Relaxed structures: Imma NiFe2O4(011) [spinel (111)] on P63/mmc MoSe2(0001)

2 cells of NiFe2O4(011) on 6 of MoSe2(0001), with [1-11] along [1-100]; the film is strained by −1.8% and −2.2% in the plane and +1.3% along its normal. The learned potential PET-MAD placed the film on the substrate, for up to three pairs of terminations. DFT then relaxed up to 6 Å on each side of the interface, with the rest of the substrate held and the rest of the film rigid, and the same atoms of each slab alone.

The interface (40 Fe, 24 Mo, 20 Ni, 80 O and 48 Se atoms), relaxed in r2SCAN+rVV10:
212
Lattice="0 5.733 0 -9.9299 0 0 0 0 64" pbc="T T F"
Se -8.27 0.955 7.267
Se -4.96 0.955 7.267
Se -1.65 0.955 7.267
Se -9.925 3.822 7.267
Se -6.615 3.822 7.267
Se -3.305 3.822 7.267
Mo -9.927 1.91 8.921
Mo -6.617 1.91 8.921
Mo -3.307 1.91 8.921
Mo -8.272 4.777 8.921
Mo -4.962 4.777 8.921
Mo -1.652 4.777 8.921
Se -8.273 0.954 10.57
Se -4.963 0.954 10.57
Se -1.653 0.954 10.57
Se -9.928 3.821 10.57
Se -6.617 3.821 10.57
Se -3.308 3.821 10.57
Se -6.62 1.911 13.855
Se -3.31 1.911 13.855
Se 0 1.911 13.855
Se -8.275 4.777 13.855
Se -4.965 4.777 13.855
Se -1.655 4.777 13.855
Mo -8.275 0.956 15.515
Mo -4.965 0.956 15.515
Mo -1.655 0.956 15.515
Mo -6.62 3.822 15.515
Mo -3.31 3.822 15.515
Mo 0 3.822 15.515
Se -6.62 1.911 17.174
Se -3.31 1.911 17.174
Se 0 1.911 17.174
Se -8.275 4.777 17.174
Se -4.965 4.777 17.174
Se -1.655 4.777 17.174
Se -8.275 0.956 20.418
Se -4.965 0.956 20.418
Se -1.655 0.956 20.418
Se -6.62 3.822 20.418
Se -3.31 3.822 20.418
Se 0 3.822 20.418
Mo -6.62 1.911 22.078
Mo -3.31 1.911 22.078
Mo 0 1.911 22.078
Mo -8.275 4.777 22.078
Mo -4.965 4.777 22.078
Mo -1.655 4.777 22.078
Se -8.275 0.956 23.737
Se -4.965 0.956 23.737
Se -1.655 0.956 23.737
Se -6.62 3.822 23.737
Se -3.31 3.822 23.737
Se 0 3.822 23.737
Se -6.666 0.002 27.004
Se -3.361 0.005 27.01
Se -0.047 0.001 27.006
Se -8.326 2.871 27.01
Se -5.012 2.868 27.006
Se -1.701 2.869 27.004
Mo -6.668 1.913 28.658
Mo -3.355 1.921 28.663
Mo -0.053 1.91 28.663
Mo -8.32 4.787 28.663
Mo -5.018 4.776 28.663
Mo -1.703 4.779 28.658
Se -6.661 0.01 30.313
Se -3.366 0.009 30.309
Se -8.331 2.876 30.309
Se -5.015 2.86 30.32
Se -1.696 2.877 30.313
Se -0.05 5.727 30.32
O -8.294 0.955 32.891
O -1.721 1.174 32.894
O -3.329 3.821 32.89
O -6.685 4.041 32.894
Fe -7.62 2.543 33.461
Fe -2.655 5.41 33.461
Ni -0.024 0.402 33.773
Ni -4.989 3.269 33.773
Fe -2.016 2.713 34.106
Fe -6.981 5.58 34.105
O -6.121 1.629 34.602
O -1.155 4.495 34.602
O -8.458 2.854 35.132
O -3.493 5.721 35.132
O -0.955 1.485 35.23
O -3.591 2.8 35.159
O -5.92 4.352 35.23
O -8.556 5.666 35.158
Ni -4.38 1.396 36.223
Ni -9.345 4.262 36.223
Fe -1.824 0.037 36.263
Fe -9.252 1.421 36.289
Fe -6.789 2.903 36.263
Fe -4.287 4.287 36.289
O -2.716 1.339 37.445
O -7.62 1.473 37.408
O -5.178 2.841 37.402
O -0.096 2.84 37.448
O -7.681 4.205 37.445
O -2.655 4.34 37.408
O -5.061 5.706 37.448
O -0.213 5.707 37.402
Fe -1.827 2.826 38.1
Fe -6.792 5.693 38.1
Ni -8.444 2.836 38.697
Ni -3.479 5.702 38.697
Fe -5.204 2.849 39.289
Fe -0.239 5.716 39.289
O -4.253 1.366 39.945
O -9.316 1.486 39.942
O -9.218 4.232 39.945
O -4.351 4.353 39.942
O -6.904 2.834 39.961
O -1.777 2.814 39.978
O -6.742 5.68 39.978
O -1.939 5.7 39.961
Ni -7.61 1.39 41.118
Fe -2.645 1.39 41.117
Fe -0.162 2.823 41.117
Fe -7.61 4.257 41.117
Ni -2.645 4.257 41.118
Fe -5.127 5.689 41.117
O -5.903 1.293 42.292
O -1.036 1.413 42.29
O -8.477 2.833 42.256
O -3.35 2.812 42.274
O -0.938 4.16 42.292
O -6.001 4.28 42.29
O -8.315 5.679 42.274
O -3.513 5.699 42.256
Fe -5.05 2.797 42.945
Fe -0.085 5.663 42.945
Ni -1.81 2.811 43.538
Ni -6.775 5.677 43.538
Fe -8.499 2.824 44.13
Fe -3.534 5.691 44.13
O -7.549 1.341 44.786
O -2.682 1.461 44.783
O -5.073 2.788 44.819
O -0.269 2.809 44.802
O -2.584 4.207 44.786
O -7.647 4.328 44.783
O -5.234 5.675 44.802
O -0.108 5.655 44.819
Fe -5.94 1.365 45.958
Ni -0.975 1.365 45.959
Fe -3.458 2.798 45.958
Ni -5.94 4.231 45.959
Fe -0.975 4.232 45.958
Fe -8.423 5.664 45.958
O -9.198 1.268 47.133
O -4.332 1.388 47.131
O -6.646 2.787 47.115
O -1.843 2.807 47.097
O -4.234 4.134 47.133
O -9.297 4.255 47.131
O -6.808 5.674 47.097
O -1.681 5.654 47.115
Fe -8.345 2.772 47.786
Fe -3.38 5.638 47.786
Ni -5.105 2.785 48.379
Ni -0.14 5.652 48.379
Fe -1.864 2.799 48.971
Fe -6.829 5.665 48.971
O -0.914 1.315 49.627
O -5.977 1.436 49.624
O -3.564 2.783 49.643
O -5.879 4.182 49.627
O -1.012 4.302 49.624
O -8.529 5.65 49.643
O -8.368 2.763 49.66
O -3.403 5.63 49.66
Fe -9.236 1.34 50.799
Ni -4.271 1.34 50.8
Fe -6.753 2.772 50.799
Ni -9.236 4.206 50.8
Fe -4.271 4.206 50.799
Fe -1.788 5.639 50.799
O -2.623 1.219 51.948
O -7.626 1.403 51.925
O -0.022 2.724 51.944
O -5.12 2.801 51.935
O -7.588 4.086 51.948
O -2.661 4.269 51.925
O -4.987 5.59 51.944
O -0.155 5.668 51.935
Fe -1.766 2.739 52.512
Fe -6.731 5.606 52.512
Ni -8.406 2.766 53.265
Ni -3.441 5.633 53.265
Fe -5.137 2.829 53.813
Fe -0.172 5.695 53.813
O -1.798 2.799 54.328
O -6.763 5.666 54.328
O -4.279 1.353 54.542
O -9.244 4.219 54.542
O -9.254 1.394 54.575
O -6.799 2.812 54.584
O -4.289 4.261 54.576
O -1.834 5.679 54.583
Fe -2.616 1.353 55.649
Fe -0.166 2.77 55.636
Fe -7.581 4.22 55.649
Fe -5.131 5.637 55.635
Ni -7.583 1.324 55.723
Ni -2.618 4.19 55.723
O -3.533 0.03 56.624
O -8.497 2.897 56.625
O -1.712 2.619 56.703
O -6.678 5.486 56.703

The strained slab of Imma NiFe2O4(011) [spinel (111)] alone (40 Fe, 20 Ni and 80 O atoms), relaxed in r2SCAN+rVV10:
140
Lattice="0 5.733 0 -9.9299 0 0 0 0 38.4" pbc="T T F"
O -8.325 1.031 7.31
O -1.752 1.215 7.313
O -3.36 3.898 7.309
O -6.717 4.082 7.313
Fe -7.616 2.584 7.918
Fe -2.652 5.45 7.918
Ni -0.045 0.484 8.201
Ni -5.009 3.35 8.201
Fe -2.06 2.754 8.512
Fe -7.024 5.62 8.512
O -6.143 1.671 9.04
O -1.179 4.537 9.04
O -3.526 0.045 9.571
O -8.491 2.912 9.571
O -3.623 2.864 9.586
O -8.588 5.731 9.585
O -0.996 1.541 9.658
O -5.961 4.407 9.658
Ni -4.436 1.463 10.64
Ni -9.401 4.329 10.639
Fe -1.872 0.112 10.707
Fe -9.293 1.484 10.719
Fe -6.836 2.979 10.707
Fe -4.327 4.35 10.719
O -0.259 0.045 11.837
O -5.224 2.911 11.837
O -5.12 0.046 11.87
O -2.767 1.42 11.876
O -7.679 1.56 11.856
O -0.155 2.913 11.87
O -7.732 4.286 11.876
O -2.714 4.426 11.856
Fe -6.848 0.043 12.53
Fe -1.882 2.909 12.53
Ni -3.558 0.077 13.131
Ni -8.523 2.943 13.131
Fe -0.317 0.09 13.722
Fe -5.282 2.957 13.722
O -6.821 0.055 14.412
O -2.017 0.075 14.394
O -4.332 1.473 14.379
O -9.395 1.594 14.376
O -6.982 2.941 14.394
O -1.856 2.921 14.412
O -9.297 4.34 14.379
O -4.43 4.46 14.376
Fe -5.206 0.064 15.551
Ni -7.688 1.498 15.552
Fe -2.724 1.498 15.551
Fe -0.241 2.93 15.551
Fe -7.688 4.364 15.551
Ni -2.723 4.364 15.552
O -8.394 0.053 16.708
O -3.591 0.073 16.69
O -5.982 1.4 16.726
O -1.115 1.521 16.724
O -8.556 2.94 16.69
O -3.429 2.92 16.708
O -1.017 4.267 16.726
O -6.08 4.387 16.724
Fe -0.163 0.038 17.378
Fe -5.128 2.904 17.378
Ni -6.853 0.051 17.972
Ni -1.888 2.918 17.972
Fe -3.613 0.065 18.563
Fe -8.578 2.932 18.563
O -5.313 0.05 19.235
O -7.628 1.448 19.22
O -2.76 1.569 19.217
O -0.348 2.916 19.235
O -2.663 4.314 19.22
O -7.725 4.435 19.217
O -0.186 0.029 19.253
O -5.151 2.896 19.253
Fe -8.501 0.038 20.392
Fe -6.019 1.473 20.392
Ni -1.054 1.472 20.393
Fe -3.536 2.905 20.392
Ni -6.019 4.339 20.393
Fe -1.054 4.339 20.392
O -6.886 0.048 21.53
O -1.759 0.028 21.549
O -6.724 2.894 21.549
O -1.921 2.915 21.53
O -9.277 1.375 21.567
O -4.41 1.496 21.564
O -4.312 4.242 21.567
O -9.375 4.362 21.564
Fe -3.459 0.013 22.22
Fe -8.424 2.879 22.22
Ni -0.219 0.026 22.813
Ni -5.184 2.893 22.813
Fe -6.908 0.04 23.404
Fe -1.943 2.906 23.404
O -8.608 0.024 24.076
O -3.482 0.004 24.094
O -0.993 1.423 24.061
O -6.056 1.543 24.058
O -8.447 2.871 24.094
O -3.643 2.891 24.076
O -5.958 4.289 24.061
O -1.091 4.41 24.058
Fe -1.867 0.013 25.233
Fe -9.314 1.447 25.233
Ni -4.349 1.447 25.234
Fe -6.832 2.88 25.233
Ni -9.314 4.314 25.234
Fe -4.349 4.314 25.233
O -0.233 0.042 26.369
O -2.701 1.327 26.382
O -7.705 1.511 26.359
O -0.1 2.831 26.378
O -5.198 2.909 26.369
O -7.666 4.193 26.382
O -2.74 4.377 26.359
O -5.065 5.698 26.378
Fe -1.844 2.847 26.945
Fe -6.809 5.713 26.945
Ni -3.52 0.007 27.699
Ni -8.485 2.874 27.699
Fe -0.25 0.07 28.247
Fe -5.215 2.936 28.247
O -6.842 0.04 28.762
O -1.877 2.906 28.762
O -1.913 0.053 29.017
O -9.332 1.502 29.009
O -4.357 1.46 28.975
O -6.878 2.92 29.017
O -9.323 4.327 28.975
O -4.367 4.368 29.009
Fe -5.21 0.011 30.069
Fe -2.694 1.46 30.082
Fe -0.245 2.877 30.069
Fe -7.659 4.327 30.082
Ni -7.662 1.431 30.157
Ni -2.696 4.298 30.157
O -3.611 0.138 31.058
O -1.791 2.726 31.137
O -8.576 3.005 31.058
O -6.756 5.593 31.137

The interface (40 Fe, 24 Mo, 20 Ni, 80 O and 48 Se atoms), relaxed in r2SCAN+rVV10:
212
Lattice="0 5.733 0 -9.9299 0 0 0 0 64" pbc="T T F"
Se -8.27 0.955 7.22
Se -4.96 0.955 7.22
Se -1.65 0.955 7.22
Se -9.925 3.822 7.22
Se -6.615 3.822 7.22
Se -3.305 3.822 7.22
Mo -9.927 1.91 8.874
Mo -6.617 1.91 8.874
Mo -3.307 1.91 8.874
Mo -8.272 4.777 8.874
Mo -4.962 4.777 8.874
Mo -1.652 4.777 8.874
Se -8.273 0.954 10.524
Se -4.963 0.954 10.524
Se -1.653 0.954 10.524
Se -9.928 3.821 10.524
Se -6.617 3.821 10.524
Se -3.308 3.821 10.524
Se -6.62 1.911 13.808
Se -3.31 1.911 13.808
Se 0 1.911 13.808
Se -8.275 4.777 13.808
Se -4.965 4.777 13.808
Se -1.655 4.777 13.808
Mo -8.275 0.956 15.468
Mo -4.965 0.956 15.468
Mo -1.655 0.956 15.468
Mo -6.62 3.822 15.468
Mo -3.31 3.822 15.468
Mo 0 3.822 15.468
Se -6.62 1.911 17.127
Se -3.31 1.911 17.127
Se 0 1.911 17.127
Se -8.275 4.777 17.127
Se -4.965 4.777 17.127
Se -1.655 4.777 17.127
Se -8.275 0.956 20.371
Se -4.965 0.956 20.371
Se -1.655 0.956 20.371
Se -6.62 3.822 20.371
Se -3.31 3.822 20.371
Se 0 3.822 20.371
Mo -6.62 1.911 22.03
Mo -3.31 1.911 22.03
Mo 0 1.911 22.03
Mo -8.275 4.777 22.03
Mo -4.965 4.777 22.03
Mo -1.655 4.777 22.03
Se -8.275 0.956 23.69
Se -4.965 0.956 23.69
Se -1.655 0.956 23.69
Se -6.62 3.822 23.69
Se -3.31 3.822 23.69
Se 0 3.822 23.69
Se -9.91 1.899 26.929
Se -6.603 1.9 26.929
Se -3.292 1.896 26.929
Se -8.257 4.763 26.929
Se -4.946 4.766 26.929
Se -1.638 4.766 26.929
Mo -8.255 0.94 28.582
Mo -4.95 0.944 28.582
Mo -1.635 0.943 28.583
Mo -9.915 3.811 28.582
Mo -6.6 3.81 28.583
Mo -3.29 3.807 28.582
Se -9.904 1.901 30.235
Se -6.606 1.901 30.242
Se -3.293 1.89 30.234
Se -8.258 4.757 30.234
Se -4.939 4.767 30.235
Se -1.641 4.768 30.242
O -1.612 2.727 32.841
O -6.577 5.593 32.841
O -4.857 2.84 32.934
O -9.822 5.706 32.934
Fe -0.732 1.382 33.916
Fe -3.217 2.812 33.917
Fe -5.697 4.248 33.916
Fe -8.183 5.678 33.917
Ni -5.74 1.313 33.967
Ni -0.775 4.18 33.967
O -8.992 1.406 35.007
O -4.027 4.273 35.007
O -4.051 1.45 35.053
O -6.459 2.845 35.054
O -9.016 4.316 35.053
O -1.494 5.712 35.054
O -1.57 2.801 35.231
O -6.535 5.668 35.231
Fe -8.153 2.859 35.812
Fe -3.188 5.725 35.812
Ni -4.846 2.853 36.34
Ni -9.81 5.719 36.34
Fe -1.551 2.828 37.053
Fe -6.516 5.694 37.053
O -0.676 1.309 37.644
O -5.631 1.482 37.647
O -3.305 2.823 37.646
O -5.641 4.176 37.644
O -0.666 4.349 37.647
O -8.27 5.689 37.646
O -8.151 2.854 37.673
O -3.186 5.721 37.672
Ni -8.987 1.407 38.837
Fe -4.022 1.406 38.836
Fe -6.505 2.841 38.836
Fe -8.987 4.273 38.836
Ni -4.022 4.273 38.837
Fe -1.54 5.707 38.836
O -2.414 1.383 40.009
O -7.28 1.504 40.011
O -4.89 2.831 39.975
O -9.693 2.851 39.993
O -7.379 4.25 40.009
O -2.316 4.37 40.011
O -9.855 5.697 39.975
O -4.728 5.718 39.993
Fe -6.427 0 40.664
Fe -1.462 2.866 40.664
Ni -8.152 2.853 41.257
Ni -3.187 5.719 41.257
Fe -4.911 2.839 41.849
Fe -9.876 5.706 41.849
O -6.45 0.008 42.538
O -4.059 1.336 42.502
O -8.926 1.456 42.505
O -6.611 2.855 42.521
O -1.485 2.875 42.538
O -9.024 4.202 42.502
O -3.961 4.323 42.505
O -1.646 5.721 42.521
Fe -7.318 1.432 43.677
Ni -2.353 1.432 43.678
Fe -9.8 2.866 43.677
Ni -7.317 4.299 43.678
Fe -2.353 4.298 43.677
Fe -4.835 5.732 43.677
O -8.023 0.01 44.834
O -5.709 1.409 44.85
O -8.185 2.856 44.816
O -3.058 2.876 44.834
O -0.744 4.275 44.85
O -3.22 5.723 44.816
O -0.646 1.529 44.852
O -5.611 4.396 44.852
Fe -9.723 0.025 45.505
Fe -4.758 2.892 45.505
Ni -6.482 0.011 46.098
Ni -1.518 2.878 46.098
Fe -8.207 2.865 46.69
Fe -3.242 5.731 46.69
O -7.354 1.361 47.343
O -2.292 1.482 47.346
O -2.39 4.228 47.343
O -7.257 4.348 47.346
O -9.745 0.034 47.379
O -4.942 0.014 47.361
O -9.907 2.88 47.361
O -4.78 2.9 47.379
Fe -8.13 0.025 48.518
Ni -5.648 1.457 48.519
Fe -0.683 1.457 48.518
Fe -3.165 2.891 48.518
Fe -5.648 4.324 48.518
Ni -0.683 4.324 48.519
O -6.516 0.015 49.657
O -1.389 0.035 49.675
O -9.005 1.434 49.691
O -3.941 1.554 49.693
O -6.354 2.902 49.675
O -1.551 2.881 49.657
O -4.04 4.3 49.691
O -8.906 4.421 49.693
Fe -3.088 0.051 50.346
Fe -8.053 2.917 50.346
Ni -9.778 0.037 50.939
Ni -4.813 2.903 50.939
Fe -6.548 0.012 51.542
Fe -1.585 2.878 51.542
O -0.626 1.439 52.124
O -5.587 4.308 52.125
O -5.714 1.542 52.204
O -8.116 2.848 52.242
O -3.279 2.815 52.237
O -0.749 4.408 52.203
O -8.242 5.683 52.239
O -3.151 5.715 52.242
Fe -1.53 0.266 53.236
Fe -6.493 3.138 53.235
Fe -4.149 1.347 53.339
Fe -9.115 4.216 53.339
Ni -8.806 1.343 53.551
Ni -3.83 4.206 53.561
O -2.522 1.388 54.409
O -4.999 2.79 54.393
O -7.491 4.257 54.409
O -0.037 5.656 54.394
O -9.747 2.778 54.471
O -4.778 5.641 54.472
O -7.33 1.421 55.298
O -2.358 4.294 55.283
Fe -1.342 2.632 55.594
Fe -6.305 5.496 55.594
Ni -3.4 0.344 55.975
Ni -8.37 3.205 55.973
Fe -5.774 2.407 56.086
Fe -0.807 5.276 56.084
O -1.562 1.08 56.703
O -6.532 3.946 56.702
O -5.112 0.905 56.811
O -0.149 3.776 56.81

The strained slab of Imma NiFe2O4(011) [spinel (111)] alone (40 Fe, 20 Ni and 80 O atoms), relaxed in r2SCAN+rVV10:
140
Lattice="0 5.733 0 -9.9299 0 0 0 0 38.4" pbc="T T F"
O -1.613 2.714 7.189
O -6.578 5.58 7.189
O -4.86 2.823 7.283
O -9.825 5.689 7.283
Fe -0.735 1.366 8.245
Fe -3.219 2.8 8.245
Fe -5.7 4.233 8.245
Fe -8.184 5.667 8.245
Ni -5.74 1.299 8.311
Ni -0.775 4.165 8.311
O -8.996 1.392 9.346
O -4.031 4.258 9.346
O -4.05 1.441 9.397
O -6.462 2.833 9.397
O -9.015 4.308 9.397
O -1.497 5.7 9.397
O -1.571 2.79 9.575
O -6.535 5.656 9.575
Fe -8.158 2.845 10.143
Fe -3.193 5.711 10.143
Ni -4.85 2.841 10.671
Ni -9.815 5.707 10.672
Fe -1.561 2.808 11.389
Fe -6.526 5.675 11.389
O -0.689 1.288 11.983
O -5.641 1.464 11.984
O -8.163 2.833 12.01
O -3.314 2.801 11.985
O -5.654 4.155 11.983
O -0.676 4.33 11.985
O -8.279 5.667 11.985
O -3.198 5.699 12.01
Ni -9.002 1.379 13.166
Fe -4.038 1.379 13.165
Fe -6.52 2.813 13.165
Fe -9.002 4.246 13.165
Ni -4.037 4.246 13.166
Fe -1.555 5.68 13.165
O -2.429 1.356 14.338
O -7.296 1.477 14.34
O -9.708 2.824 14.322
O -4.905 2.803 14.304
O -7.394 4.223 14.338
O -2.331 4.343 14.34
O -9.87 5.67 14.304
O -4.743 5.69 14.322
Fe -1.478 2.839 14.993
Fe -6.442 5.706 14.993
Ni -8.167 2.825 15.586
Ni -3.202 5.692 15.586
Fe -4.927 2.812 16.177
Fe -9.892 5.678 16.177
O -4.074 1.308 16.831
O -8.941 1.429 16.834
O -6.627 2.828 16.849
O -9.039 4.175 16.831
O -3.977 4.296 16.834
O -1.662 5.694 16.849
O -1.5 2.848 16.867
O -6.465 5.714 16.867
Fe -7.333 1.404 18.006
Ni -2.368 1.405 18.007
Fe -9.815 2.838 18.006
Ni -7.333 4.271 18.007
Fe -2.368 4.271 18.006
Fe -4.85 5.705 18.006
O -8.2 2.829 19.145
O -3.236 5.695 19.145
O -5.724 1.381 19.178
O -0.661 1.502 19.181
O -3.073 2.849 19.163
O -0.759 4.248 19.178
O -5.626 4.368 19.181
O -8.038 5.716 19.163
Fe -4.773 2.865 19.834
Fe -9.738 5.731 19.834
Ni -1.533 2.851 20.427
Ni -6.498 5.717 20.427
Fe -8.222 2.837 21.018
Fe -3.257 5.704 21.018
O -9.761 0.006 21.708
O -7.37 1.334 21.672
O -2.307 1.454 21.675
O -9.922 2.853 21.69
O -4.796 2.873 21.708
O -2.405 4.2 21.672
O -7.272 4.321 21.675
O -4.957 5.719 21.69
Ni -5.663 1.43 22.848
Fe -0.698 1.43 22.847
Fe -3.181 2.864 22.847
Fe -5.663 4.296 22.847
Ni -0.698 4.296 22.848
Fe -8.146 5.73 22.847
O -1.404 0.008 24.004
O -9.02 1.407 24.02
O -3.957 1.527 24.022
O -6.369 2.874 24.004
O -1.566 2.854 23.986
O -4.055 4.273 24.02
O -8.922 4.394 24.022
O -6.531 5.721 23.986
Fe -3.103 0.023 24.674
Fe -8.068 2.89 24.674
Ni -9.793 0.009 25.268
Ni -4.828 2.876 25.268
Fe -1.6 2.851 25.871
Fe -6.563 5.717 25.87
O -0.641 1.412 26.453
O -5.729 1.514 26.533
O -5.602 4.28 26.454
O -0.765 4.38 26.532
O -8.131 2.821 26.571
O -3.295 2.788 26.566
O -8.257 5.655 26.568
O -3.166 5.688 26.57
Fe -1.546 0.238 27.564
Fe -6.509 3.111 27.564
Fe -4.165 1.319 27.668
Fe -9.13 4.188 27.668
Ni -8.822 1.316 27.88
Ni -3.845 4.178 27.889
O -2.537 1.361 28.738
O -5.015 2.763 28.722
O -7.507 4.23 28.738
O -0.052 5.629 28.723
O -9.762 2.75 28.799
O -4.794 5.614 28.801
O -7.345 1.394 29.627
O -2.374 4.267 29.612
Fe -1.357 2.605 29.923
Fe -6.32 5.469 29.923
Ni -3.416 0.316 30.303
Ni -8.385 3.178 30.302
Fe -5.789 2.38 30.415
Fe -0.822 5.248 30.413
O -1.577 1.052 31.032
O -6.548 3.918 31.03
O -5.127 0.877 31.14
O -0.165 3.749 31.139

The interface (40 Fe, 24 Mo, 20 Ni, 80 O and 48 Se atoms), relaxed in r2SCAN+rVV10:
212
Lattice="0 5.733 0 -9.9299 0 0 0 0 64" pbc="T T F"
Se -8.27 0.955 7.226
Se -4.96 0.955 7.226
Se -1.65 0.955 7.226
Se -9.925 3.822 7.226
Se -6.615 3.822 7.226
Se -3.305 3.822 7.226
Mo -9.927 1.91 8.88
Mo -6.617 1.91 8.88
Mo -3.307 1.91 8.88
Mo -8.272 4.777 8.88
Mo -4.962 4.777 8.88
Mo -1.652 4.777 8.88
Se -8.273 0.954 10.529
Se -4.963 0.954 10.529
Se -1.653 0.954 10.529
Se -9.928 3.821 10.529
Se -6.617 3.821 10.529
Se -3.308 3.821 10.529
Se -6.62 1.911 13.814
Se -3.31 1.911 13.814
Se 0 1.911 13.814
Se -8.275 4.777 13.814
Se -4.965 4.777 13.814
Se -1.655 4.777 13.814
Mo -8.275 0.956 15.473
Mo -4.965 0.956 15.473
Mo -1.655 0.956 15.473
Mo -6.62 3.822 15.473
Mo -3.31 3.822 15.473
Mo 0 3.822 15.473
Se -6.62 1.911 17.133
Se -3.31 1.911 17.133
Se 0 1.911 17.133
Se -8.275 4.777 17.133
Se -4.965 4.777 17.133
Se -1.655 4.777 17.133
Se -8.275 0.956 20.377
Se -4.965 0.956 20.377
Se -1.655 0.956 20.377
Se -6.62 3.822 20.377
Se -3.31 3.822 20.377
Se 0 3.822 20.377
Mo -6.62 1.911 22.036
Mo -3.31 1.911 22.036
Mo 0 1.911 22.036
Mo -8.275 4.777 22.036
Mo -4.965 4.777 22.036
Mo -1.655 4.777 22.036
Se -8.275 0.956 23.696
Se -4.965 0.956 23.696
Se -1.655 0.956 23.696
Se -6.62 3.822 23.696
Se -3.31 3.822 23.696
Se 0 3.822 23.696
Se -9.929 1.958 26.967
Se -6.618 1.954 26.96
Se -3.304 1.953 26.968
Se -8.268 4.826 26.961
Se -4.961 4.818 26.966
Se -1.657 4.827 26.965
Mo -8.269 1.004 28.621
Mo -4.969 0.999 28.619
Mo -1.649 1.001 28.631
Mo -9.924 3.876 28.614
Mo -6.619 3.863 28.62
Mo -3.307 3.865 28.626
Se -3.314 1.943 30.265
Se -9.912 1.982 30.276
Se -6.622 1.953 30.28
Se -8.269 4.826 30.278
Se -4.973 4.822 30.279
Se -1.644 4.817 30.275
O -0.084 0.395 32.912
O -1.814 2.349 32.929
O -4.852 2.496 32.98
O -3.212 5.308 32.951
Ni -9.836 2.293 33.329
Fe -3.244 3.477 33.296
Ni -4.666 0.652 33.828
O -8.16 3.28 33.771
Fe -1.828 0.63 33.922
Fe -9.077 4.953 33.899
Fe -6.237 3.202 34.091
O -5.635 4.809 34.892
O -3.27 0.585 35.235
O -0.645 1.827 35.157
O -3.215 3.338 35.214
O -0.554 4.586 35.151
O -8.212 0.23 35.254
O -5.783 1.8 35.253
Fe -6.503 0.293 36.225
Fe -1.536 3.223 36.172
Ni -9.045 1.748 36.323
Ni -4.028 4.78 36.3
Fe -4.089 1.912 36.365
Fe -9.148 4.78 36.593
O -7.41 1.703 37.449
O -4.921 0.428 37.475
O -2.436 1.925 37.497
O -9.834 3.232 37.468
O -4.811 3.317 37.511
O -2.393 4.602 37.48
O -7.394 4.691 37.471
O -9.822 0.449 37.627
Fe -1.668 0.399 38.183
Fe -6.533 3.187 38.161
Ni -8.17 0.392 38.767
Ni -3.205 3.259 38.767
Fe -4.929 0.406 39.358
Fe -9.894 3.272 39.358
O -6.629 0.39 40.03
O -1.503 0.37 40.048
O -8.944 1.789 40.015
O -4.077 1.91 40.012
O -6.468 3.237 40.048
O -1.664 3.257 40.03
O -3.979 4.655 40.015
O -9.042 4.776 40.012
Fe -9.818 0.38 41.187
Fe -7.336 1.814 41.187
Ni -2.37 1.813 41.188
Fe -4.853 3.246 41.187
Ni -7.335 4.68 41.188
Fe -2.371 4.68 41.187
O -8.203 0.389 42.326
O -3.076 0.369 42.344
O -8.041 3.235 42.344
O -3.238 3.256 42.326
O -0.664 1.716 42.362
O -5.727 1.837 42.359
O -5.629 4.583 42.362
O -0.762 4.703 42.359
Fe -4.776 0.353 43.015
Fe -9.741 3.22 43.015
Ni -1.536 0.367 43.608
Ni -6.5 3.234 43.608
Fe -8.225 0.381 44.199
Fe -3.26 3.247 44.199
O -4.798 0.345 44.889
O -9.925 0.365 44.871
O -2.31 1.764 44.856
O -7.372 1.884 44.853
O -9.763 3.212 44.889
O -4.96 3.232 44.871
O -7.274 4.63 44.856
O -2.408 4.751 44.853
Fe -3.183 0.354 46.028
Ni -5.666 1.788 46.029
Fe -0.701 1.788 46.028
Fe -8.148 3.221 46.028
Fe -5.666 4.655 46.028
Ni -0.701 4.654 46.029
O -6.371 0.344 47.185
O -1.569 0.364 47.166
O -3.959 1.691 47.203
O -9.022 1.811 47.2
O -6.534 3.231 47.166
O -1.406 3.21 47.185
O -8.924 4.557 47.203
O -4.057 4.678 47.2
Fe -8.071 0.328 47.855
Fe -3.106 3.195 47.855
Ni -4.831 0.342 48.449
Ni -9.796 3.208 48.449
Fe -1.59 0.355 49.04
Fe -6.555 3.222 49.04
O -8.094 0.32 49.73
O -3.29 0.34 49.712
O -5.605 1.738 49.697
O -0.738 1.859 49.694
O -8.255 3.206 49.712
O -3.129 3.186 49.73
O -0.64 4.605 49.697
O -5.703 4.726 49.694
Fe -6.479 0.329 50.869
Ni -8.961 1.763 50.87
Fe -3.996 1.763 50.869
Fe -1.514 3.196 50.869
Fe -8.961 4.63 50.869
Ni -3.996 4.629 50.87
O -9.677 0.281 52.014
O -4.846 0.358 52.005
O -7.314 1.643 52.019
O -2.387 1.826 51.995
O -4.712 3.147 52.014
O -9.81 3.224 52.005
O -2.349 4.509 52.018
O -7.352 4.693 51.995
Fe -1.491 0.296 52.582
Fe -6.456 3.163 52.581
Ni -8.132 0.323 53.336
Ni -3.167 3.189 53.335
Fe -4.865 0.385 53.883
Fe -9.828 3.25 53.883
O -1.524 0.356 54.398
O -6.486 3.225 54.398
O -8.97 1.775 54.614
O -4.015 1.816 54.643
O -4.005 4.642 54.61
O -8.98 4.682 54.643
O -6.527 0.37 54.656
O -1.561 3.236 54.654
Fe -9.825 0.323 55.705
Fe -7.311 1.772 55.725
Fe -4.861 3.192 55.7
Fe -2.345 4.641 55.72
Ni -2.347 1.747 55.792
Ni -7.311 4.611 55.792
O -8.228 0.448 56.696
O -3.264 3.319 56.693
O -1.442 0.174 56.773
O -6.406 3.038 56.773
